Relaxed point defects in Ba5SrO6 (C2/m)

Each is one defect in a periodic cell, named by the atoms that it adds and removes. Nearby atoms may have rearranged, and its site needn't be the most stable one. Unless it was free, the lattice is the bulk crystal's, which may come from another functional.

One interstitial Ne atom (Ba20NeO24Sr4), relaxed in r2SCAN:
49
Lattice="-5.5812 5.8181 6.3342 -5.5812 -5.8181 6.3342 7.8531 5.8181 6.3039" pbc="T T T"
Ba -1.104 1.956 3.184
O -0.05 4.012 4.537
O -3.387 -1.864 4.708
O 0.101 -0.023 4.707
O -3.393 1.901 4.719
Ba -2.395 3.935 6.22
Ba -2.223 0.009 6.335
Ba 1.223 1.724 6.264
Ba 4.482 3.884 6.326
Ba -5.523 -1.917 6.378
Ne 0.024 3.842 7.09
O -4.425 -3.943 7.947
O -1.033 -1.877 7.932
O -4.534 0.014 7.933
O -4.419 3.967 7.936
O 5.545 5.83 7.91
O -1.059 1.714 8.017
O 2.428 4.009 8.004
O -1.282 5.894 7.987
Ba -3.295 1.962 9.428
Ba -3.327 -1.946 9.498
Sr -6.676 0.011 9.491
Sr 0.014 -0.012 9.484
Ba 3.374 1.963 9.477
Ba -6.698 3.884 9.49
Sr -3.317 5.815 9.45
Sr 3.397 5.796 9.48
Ba 0.004 7.736 9.464
Ba 0.042 3.878 9.658
O -8.849 0.015 11.034
O -2.117 0.012 11.049
O -5.605 1.881 11.033
O 1.104 1.876 11.046
O -2.25 3.953 11.044
O -2.248 7.678 11.039
O 1.128 9.76 11.035
O 1.237 5.813 11.056
Ba 2.226 0.018 12.639
Ba -4.328 0.113 12.558
Ba -4.446 3.852 12.633
Ba 2.254 7.735 12.632
Ba -7.794 1.922 12.672
Ba -1.062 1.929 12.684
Ba -1.056 5.812 12.681
O 0.082 3.942 14.232
O -3.393 5.793 14.245
O -3.279 1.876 14.26
O 0.078 7.696 14.253
Ba -2.235 3.889 15.78
